Relaxed structures: Fm-3m Cu(110) on I4/mmm Sr4P2O(001)

8 cells of Cu(110) on 3 of Sr4P2O(001), with [001] along [1-10]; the film is strained by +0.8% and −5.0% in the plane and +3.0% along its normal. The learned potential PET-MAD placed the film on the substrate, for up to three pairs of terminations. DFT then relaxed up to 6 Å on each side of the interface, with the rest of the substrate held and the rest of the film rigid, and the same atoms of each slab alone.

The interface (Cu80O9P18Sr36), relaxed in r2SCAN+rVV10:
143
Lattice="4.796 4.796 0 -9.592 4.796 0 0 0 48" pbc="T T F"
Sr 0.003 0.01 6.718
Sr -4.793 4.806 6.718
Sr 0.003 4.806 6.718
P -2.404 2.393 7.284
P 2.391 2.393 7.284
P -2.404 7.189 7.284
O -4.797 4.795 9.311
O -0.001 4.795 9.311
O 4.795 4.795 9.311
Sr -0.003 2.398 9.431
Sr -7.195 4.796 9.428
Sr -2.399 4.796 9.428
Sr 2.397 4.796 9.428
Sr -4.799 7.194 9.431
Sr -0.003 7.194 9.431
P -2.398 2.398 11.638
P 2.398 2.398 11.638
P -2.398 7.194 11.638
Sr 0 0 12.275
Sr -4.796 4.796 12.275
Sr 0 4.796 12.275
Sr -2.398 2.398 14.666
Sr 2.398 2.398 14.666
Sr -2.398 7.194 14.666
P 0 0 15.303
P -4.796 4.796 15.303
P 0 4.796 15.303
Sr -4.796 2.398 17.457
O -2.398 2.398 17.457
Sr 0 2.398 17.457
O 2.398 2.398 17.457
Sr -7.194 4.796 17.457
Sr -2.398 4.796 17.457
Sr 2.398 4.796 17.457
Sr -4.796 7.194 17.457
O -2.398 7.194 17.457
P 0 0 19.612
P -4.796 4.796 19.612
P 0 4.796 19.612
Sr -2.398 2.398 20.248
Sr 2.398 2.398 20.248
Sr -2.398 7.194 20.248
Sr 0 0 22.64
Sr -4.796 4.796 22.64
Sr 0 4.796 22.64
P -2.398 2.398 23.276
P 2.398 2.398 23.276
P -2.398 7.194 23.276
O -4.802 4.798 25.329
O -0.002 4.794 25.26
O -4.794 9.586 25.329
Sr -0.003 2.401 25.356
Sr -2.395 4.796 25.352
Sr 2.391 4.793 25.35
Sr -0.001 7.188 25.351
Sr -7.196 4.793 25.463
Sr -4.798 7.192 25.469
P -2.402 2.396 27.563
P 2.311 2.478 27.669
P -2.315 7.108 27.664
Sr -0.139 0.127 28.016
Sr -4.668 4.654 28.015
Sr -0.004 4.796 27.988
Cu 0.904 2.037 29.77
Cu -1.487 3.319 29.767
Cu 2.755 3.904 29.795
Cu -2.772 5.706 29.776
Cu 1.481 6.289 29.75
Cu -0.913 7.56 29.788
Cu -7.203 4.797 29.919
Cu -4.813 7.192 29.914
Cu -1.371 1.367 31.084
Cu -3.445 3.433 31.084
Cu 0.803 3.968 31.128
Cu -5.096 5.088 31.074
Cu -0.833 5.616 31.127
Cu -4.519 9.301 31.073
Cu -2.788 7.567 31.247
Cu -6.832 6.822 31.25
Cu -1.283 3.528 32.344
Cu 1.258 6.063 32.333
Cu 0.617 1.821 32.389
Cu -5.438 2.972 32.388
Cu 2.96 4.17 32.392
Cu -2.985 5.423 32.39
Cu -7.206 4.795 32.474
Cu -4.809 7.194 32.474
Cu -1.499 1.486 33.689
Cu -3.326 3.307 33.688
Cu 0.864 3.918 33.679
Cu -5.095 5.082 33.7
Cu -0.888 5.674 33.679
Cu -6.912 6.899 33.746
Cu -2.705 7.487 33.745
Cu -4.522 9.304 33.7
Cu 0.581 1.807 34.983
Cu -5.404 2.988 34.984
Cu -1.22 3.59 34.97
Cu 2.975 4.201 34.986
Cu -7.207 4.795 35
Cu -3.001 5.389 34.985
Cu 1.194 6.001 34.969
Cu -4.809 7.193 35
Cu -1.512 1.498 36.282
Cu -3.31 3.296 36.282
Cu 0.886 3.896 36.282
Cu -5.109 5.095 36.282
Cu -0.912 5.694 36.282
Cu -6.907 6.893 36.282
Cu -2.711 7.493 36.282
Cu -4.509 9.291 36.282
Cu 0.586 1.798 37.557
Cu -5.409 2.997 37.557
Cu -1.213 3.596 37.557
Cu 2.984 4.196 37.557
Cu -7.207 4.795 37.557
Cu -3.011 5.395 37.557
Cu 1.185 5.995 37.557
Cu -4.809 7.194 37.557
Cu -1.512 1.498 38.835
Cu -3.311 3.296 38.835
Cu 0.886 3.896 38.835
Cu -5.109 5.095 38.835
Cu -0.913 5.694 38.835
Cu -6.908 6.893 38.835
Cu -2.711 7.493 38.835
Cu -4.51 9.291 38.835
Cu 0.585 1.796 40.149
Cu -5.41 2.995 40.149
Cu -1.214 3.594 40.149
Cu 2.983 4.194 40.149
Cu -7.208 4.793 40.149
Cu -3.012 5.393 40.149
Cu 1.184 5.992 40.149
Cu -4.81 7.191 40.149
Cu -1.515 1.496 41.35
Cu -3.313 3.295 41.35
Cu 0.883 3.894 41.35
Cu -5.112 5.093 41.35
Cu -0.915 5.693 41.35
Cu -6.91 6.892 41.35
Cu -2.714 7.491 41.35
Cu -4.512 9.29 41.35

The strained slab of Fm-3m Cu(110) alone (Cu80), relaxed in r2SCAN+rVV10:
80
Lattice="4.796 4.796 0 -9.592 4.796 0 0 0 25.6" pbc="T T F"
Cu 0.582 1.797 7.051
Cu -5.413 2.996 7.051
Cu -1.216 3.595 7.051
Cu 2.98 4.194 7.051
Cu -7.211 4.794 7.051
Cu -3.015 5.394 7.051
Cu 1.182 5.993 7.051
Cu -4.813 7.192 7.051
Cu -1.516 1.497 8.25
Cu -3.314 3.295 8.25
Cu 0.882 3.895 8.25
Cu -5.113 5.094 8.25
Cu -0.916 5.693 8.25
Cu -6.911 6.892 8.25
Cu -2.715 7.492 8.25
Cu -4.513 9.29 8.25
Cu 0.583 1.796 9.582
Cu -5.412 2.995 9.582
Cu -1.215 3.595 9.582
Cu 2.981 4.194 9.582
Cu -7.21 4.794 9.582
Cu -3.014 5.394 9.582
Cu 1.183 5.993 9.582
Cu -4.812 7.192 9.582
Cu -1.515 1.497 10.861
Cu -3.313 3.295 10.861
Cu 0.883 3.895 10.861
Cu -5.112 5.094 10.861
Cu -0.915 5.693 10.861
Cu -6.91 6.892 10.861
Cu -2.714 7.492 10.861
Cu -4.512 9.29 10.861
Cu 0.584 1.796 12.153
Cu -5.411 2.995 12.153
Cu -1.215 3.595 12.153
Cu 2.982 4.194 12.153
Cu -7.21 4.794 12.153
Cu -3.013 5.393 12.153
Cu 1.183 5.993 12.153
Cu -4.812 7.192 12.153
Cu -1.515 1.497 13.441
Cu -3.313 3.295 13.441
Cu 0.883 3.895 13.441
Cu -5.111 5.094 13.441
Cu -0.915 5.693 13.441
Cu -6.91 6.892 13.441
Cu -2.714 7.492 13.441
Cu -4.512 9.29 13.441
Cu 0.583 1.797 14.716
Cu -5.412 2.996 14.716
Cu -1.215 3.595 14.716
Cu 2.981 4.195 14.716
Cu -7.21 4.794 14.716
Cu -3.014 5.394 14.716
Cu 1.183 5.993 14.716
Cu -4.812 7.192 14.716
Cu -1.515 1.496 15.994
Cu -3.313 3.295 15.994
Cu 0.883 3.894 15.994
Cu -5.112 5.093 15.994
Cu -0.915 5.693 15.994
Cu -6.91 6.892 15.994
Cu -2.714 7.492 15.994
Cu -4.512 9.29 15.994
Cu 0.582 1.795 17.308
Cu -5.413 2.994 17.308
Cu -1.216 3.593 17.308
Cu 2.98 4.192 17.308
Cu -7.211 4.792 17.308
Cu -3.015 5.391 17.308
Cu 1.182 5.991 17.308
Cu -4.813 7.19 17.308
Cu -1.517 1.495 18.509
Cu -3.316 3.293 18.509
Cu 0.881 3.893 18.509
Cu -5.114 5.092 18.509
Cu -0.918 5.691 18.509
Cu -6.913 6.891 18.509
Cu -2.716 7.49 18.509
Cu -4.515 9.288 18.509
